Relaxed surfaces of ZnMgSiO4 (Pnma)

Miller indices refer to the conventional cell with roughly a = 10.3 Å, b = 6.0 Å, c = 4.8 Å. A slab's termination, or an adsorbate's site, needn't be the most stable one. Unless it was free, the lattice is the bulk crystal's, which may come from another functional.

A (100) slab (4 Mg, 16 O, 4 Si and 4 Zn atoms), relaxed in r2SCAN:
28
Lattice="4.7751 0 0 0 5.9802 0 0 0 24.039" pbc="T T F"
Mg 2.573 1.495 7.591
O 3.379 3.156 7.706
O 3.379 5.814 7.706
Si 2.757 4.485 8.401
O 1.154 4.485 8.568
O 1.279 1.495 8.984
Zn 0.019 3.052 9.445
Zn 0.019 5.919 9.445
O 3.441 4.485 9.94
O 3.629 1.495 10.383
Si 2.015 1.495 10.498
O 1.328 0.198 11.202
O 1.328 2.792 11.202
Mg 2.349 4.485 11.718
Mg 4.736 1.495 12.321
O 3.716 3.189 12.837
O 3.716 5.782 12.837
Si 4.403 4.485 13.541
O 1.241 4.485 13.656
O 1.054 1.495 14.099
Zn 2.407 0.061 14.594
Zn 2.407 2.929 14.594
O 3.667 4.485 15.055
O 3.541 1.495 15.471
Si 0.369 1.495 15.638
O 0.991 0.166 16.333
O 0.991 2.824 16.333
Mg 0.186 4.485 16.448

A (201) slab (12 Mg, 48 O, 12 Si and 12 Zn atoms), relaxed in r2SCAN with the first 36 atoms held:
84
Lattice="5.9802 0 0 0 14.0135 0 0 0 25.3288" pbc="T T F"
Mg 4.485 3.338 10.701
O 1.495 8.585 10.655
O 1.495 1.477 10.763
Zn 0 0 10.917
Zn 2.99 0 10.917
Mg 1.495 10.676 11.133
O 4.485 12.536 11.072
O 4.485 5.429 11.18
O 1.495 5.914 11.294
O 1.495 12.685 11.547
Si 1.495 7.481 11.841
O 3.189 10.428 12.284
O 5.781 10.428 12.284
Si 4.485 11.431 12.258
O 3.189 3.234 12.486
O 5.781 3.234 12.486
Mg 4.485 8.656 12.515
Zn 0 5.38 12.664
Zn 2.99 5.38 12.664
Mg 1.495 2.103 12.814
O 0.199 7.526 12.843
O 2.791 7.526 12.843
O 0.199 0.331 13.045
O 2.791 0.331 13.045
Si 1.495 13.342 13.071
Si 4.485 3.279 13.487
O 4.485 12.088 13.781
O 4.485 4.845 14.034
O 1.495 5.331 14.149
Mg 4.485 0.084 14.196
O 1.495 12.237 14.257
Zn 0 10.759 14.412
Zn 2.99 10.759 14.412
Mg 1.495 7.421 14.628
O 4.485 9.282 14.566
O 4.485 2.174 14.674
O 1.495 4.328 7.124
O 1.499 11.898 7.208
Zn 0.073 3.165 7.449
Zn 2.917 3.165 7.448
O 4.485 1.97 7.585
O 1.485 9.119 7.857
Mg 1.496 13.698 7.865
O 1.496 1.716 8.111
Si 1.501 10.723 8.269
Si 4.484 0.752 8.726
O 3.245 13.702 8.728
O 5.726 13.703 8.725
O 3.129 6.496 9.028
O 5.839 6.485 9.024
Mg 4.496 11.9 9.135
Mg 1.496 5.344 9.153
Zn 0.112 8.504 9.16
Zn 2.886 8.52 9.165
O 0.186 10.79 9.309
O 2.843 10.762 9.28
O 0.189 3.517 9.54
O 2.801 3.519 9.541
Si 1.496 2.543 9.564
Si 4.485 6.509 9.924
O 4.485 1.315 10.283
O 4.493 8.135 10.424
O 1.492 2.648 14.927
O 1.537 9.54 15.098
Si 1.538 4.28 15.425
O 3.135 7.067 15.614
Si 4.247 8.199 15.829
Mg 4.507 5.517 15.916
O 5.874 13.862 15.933
O 5.614 7.374 16.021
O 3.265 0.148 16.07
Mg 1.677 13.059 16.12
Zn 3.174 2.256 16.211
Zn 5.898 2.379 16.174
O 2.922 4.243 16.295
O 0.163 4.364 16.293
O 2.73 11.427 16.507
Si 1.928 10 16.664
Si 4.651 0.018 17.038
O 3.433 9.185 17.041
O 0.53 10.226 17.409
O 4.733 1.606 17.496
Mg 4.637 10.955 17.562
O 4.669 12.81 18.046

A (121) slab (20 Mg, 80 O, 20 Si and 20 Zn atoms), relaxed in r2SCAN:
140
Lattice="11.268 0 0 4.0471 10.564 0 0 0 26.5695" pbc="T T F"
O 4.162 3.902 7.145
O 7.761 0.353 7.484
O 10.409 1.383 7.514
O 4.48 1.214 7.632
O 12.247 7.685 7.89
O 6.774 8.348 7.919
Mg 8.067 9.906 8.035
O 9.559 8.724 8.082
Si 3.996 2.69 8.156
Mg 5.548 4.822 8.169
Si 11.751 6.216 8.232
Si 9.053 0.967 8.27
Zn 6.374 1.508 8.262
Zn 8.494 7.225 8.314
Zn 2.885 7.414 8.342
O 4.107 8.974 8.337
Zn 11.981 1.884 8.353
O 10.245 5.762 8.366
O 12.99 5.312 8.532
O 4.785 6.548 8.643
Si 5.417 8.103 8.734
O 7.486 5.307 8.763
Mg 11.28 9.316 8.751
O 2.517 2.487 8.938
O 8.368 2.339 8.982
Mg 9.387 4.021 9.093
O 5.25 3.091 9.251
O 13.216 10.494 9.578
O 11.145 3.305 9.71
O 6.345 0.366 9.972
O 7.733 10.227 9.98
O 0.542 0.841 10.205
Mg 1.751 4.234 10.224
Mg 14.905 9.611 10.278
Si 7.59 5.627 10.379
O 13.985 7.636 10.42
O 5.529 8.305 10.382
O 8.161 7.169 10.459
Zn 2.484 1.181 10.737
O 11.332 8.255 10.673
Si 4.99 0.189 10.822
Zn 8.088 1.224 10.766
Zn 4.479 6.586 10.8
Si 11.254 2.217 10.93
O 8.887 4.778 10.93
Zn 10.033 6.659 10.937
O 3.487 4.644 11.211
O 6.201 5.368 11.166
O 12.009 5.847 11.157
Si 12.61 7.396 11.231
Mg 5.331 3.388 11.289
Mg 7.226 8.725 11.433
O 4.398 1.59 11.494
O 9.871 2.04 11.746
O 1.308 2.732 11.749
O 7.095 2.648 12.059
O 9.122 9.716 12.084
O 14.959 9.645 12.36
O 6.342 10.37 12.416
O 7.74 0.211 12.629
Mg 8.931 3.668 12.721
Si 3.579 4.979 12.81
O 12.698 7.709 12.84
Mg 10.867 8.964 12.787
O 4.125 6.546 12.87
O 9.949 7.01 12.937
O 7.28 7.649 13.201
Si 4.967 10.175 13.244
Zn 4.047 0.608 13.285
Zn 9.681 0.608 13.285
Si 7.175 1.605 13.325
Zn 6.071 5.89 13.285
Zn 11.705 5.89 13.285
O 4.861 4.131 13.368
O 2.192 4.77 13.632
O 10.712 4.071 13.73
O 8.016 5.234 13.7
Mg 1.274 2.816 13.783
Si 8.562 6.8 13.76
Mg 3.21 8.112 13.848
O 11.622 1.004 13.941
O 5.799 1.41 14.153
O 8.451 2.134 14.21
O 3.019 2.064 14.486
O 5.046 9.132 14.511
O 10.833 9.048 14.821
O 13.539 9.739 14.824
Mg 4.915 3.055 15.136
O 7.743 10.19 15.076
Si 10.799 4.383 15.338
Mg 6.81 8.392 15.281
O 11.4 5.933 15.412
O 5.941 6.412 15.404
O 8.654 7.136 15.359
Zn 2.108 5.12 15.633
O 3.255 7.001 15.64
Si 12.155 9.563 15.639
Si 3.104 1.027 15.747
Zn 5.611 0.035 15.833
Zn 7.662 5.194 15.769
Zn 4.054 10.556 15.803
O 12.077 3.525 15.897
O 9.425 4.144 16.15
O 3.98 4.611 16.111
O 6.612 3.475 16.187
Si 4.552 6.153 16.191
Mg 8.504 2.169 16.292
Mg 10.39 7.546 16.346
O 7.552 0.375 16.364
O 1.749 0.85 16.597
O 4.408 1.553 16.59
O 12.265 8.475 16.86
O 10.193 1.285 16.992
O 6.891 8.689 17.319
Mg 14.022 7.758 17.477
O 9.625 9.293 17.632
O 3.773 9.441 17.588
Mg 12.13 2.464 17.818
Si 6.725 3.677 17.836
O 4.655 6.473 17.807
O 7.356 5.232 17.926
O 10.419 6.468 18.037
O 8.034 2.805 18.233
Zn 9.256 4.366 18.228
O 13.164 6.018 18.203
Zn 11.428 9.895 18.216
Si 10.309 0.249 18.299
Zn 3.647 4.555 18.255
Si 11.658 5.564 18.337
Zn 5.768 10.272 18.307
Mg 6.593 6.958 18.4
Si 8.145 9.09 18.414
Mg 4.074 1.874 18.535
O 2.583 3.056 18.487
O 5.367 3.432 18.651
O 11.162 4.095 18.68
O 3.614 0.002 18.937
O 0.333 0.863 19.086
O 13 10.397 19.055
O 7.979 7.878 19.424

A (101) slab (12 Mg, 48 O, 12 Si and 12 Zn atoms), relaxed in r2SCAN:
84
Lattice="5.9802 0 0 0 11.3126 0 0 0 27.3065" pbc="T T F"
O 5.683 3.454 7.63
O 2.931 3.402 7.691
Zn 0.23 5.259 7.724
O 4.587 9.68 7.684
Zn 3.324 10.99 7.671
O 1.594 10.11 8.193
Si 4.254 3.833 8.449
Mg 1.347 2.576 8.457
O 4.489 5.474 8.62
O 1.519 6.207 8.67
Mg 1.577 8.212 8.733
O 2.75 0.909 9.018
O 0.196 0.992 9.109
Si 4.567 9.171 9.208
Si 1.398 11.271 9.344
O 3.288 8.228 9.621
O 5.836 8.242 9.619
O 4.387 3.195 9.999
O 1.417 3.789 10.048
Si 1.514 5.438 10.123
Mg 4.499 1.11 10.24
Mg 4.489 6.62 10.316
O 4.508 10.337 10.397
O 1.477 10.613 10.843
O 2.811 5.735 11.049
O 0.214 5.781 11.057
Zn 5.884 3.678 11.443
Zn 2.956 3.594 11.461
Zn 3.028 9.326 11.489
Zn 5.976 9.293 11.523
O 3.17 1.527 11.975
O 5.755 1.542 11.977
O 4.504 7.948 12.109
O 1.519 8.218 12.493
Mg 1.469 0.576 12.623
Mg 1.505 6.178 12.764
Si 4.464 1.897 12.923
O 4.46 3.558 12.949
O 1.475 4.042 12.912
O 0.219 10.266 13.395
O 2.805 10.269 13.378
Si 4.507 7.263 13.574
Si 1.517 9.316 13.732
O 3.209 6.312 13.911
O 5.795 6.309 13.928
O 4.465 1.224 14.394
O 1.47 1.708 14.358
Si 1.474 3.369 14.384
Mg 4.495 10.401 14.542
Mg 4.46 4.69 14.683
O 4.509 8.361 14.814
O 1.514 8.63 15.198
O 0.18 3.739 15.331
O 2.764 3.724 15.329
Zn 5.946 1.672 15.845
Zn 0.038 7.253 15.817
Zn 2.986 7.286 15.783
Zn 2.894 1.588 15.864
O 3.204 10.798 16.249
O 5.801 10.844 16.258
O 4.467 5.965 16.464
O 1.518 6.242 16.91
Mg 1.499 9.959 16.991
Mg 1.508 4.156 17.067
Si 4.504 11.14 17.184
O 4.407 1.477 17.259
O 1.397 2.071 17.308
O 2.845 8.337 17.688
O 0.298 8.35 17.686
Si 4.388 5.307 17.962
Si 1.577 7.408 18.098
O 3.187 4.274 18.198
O 5.74 4.357 18.288
Mg 4.567 8.366 18.573
O 4.509 10.372 18.636
O 1.499 11.105 18.686
Mg 4.337 2.69 18.849
Si 1.264 1.433 18.858
O 4.584 6.468 19.113
Zn 3.22 0.007 19.583
O 5.921 1.864 19.616
Zn 0.333 5.589 19.636
O 1.597 6.898 19.622
O 2.693 1.812 19.677
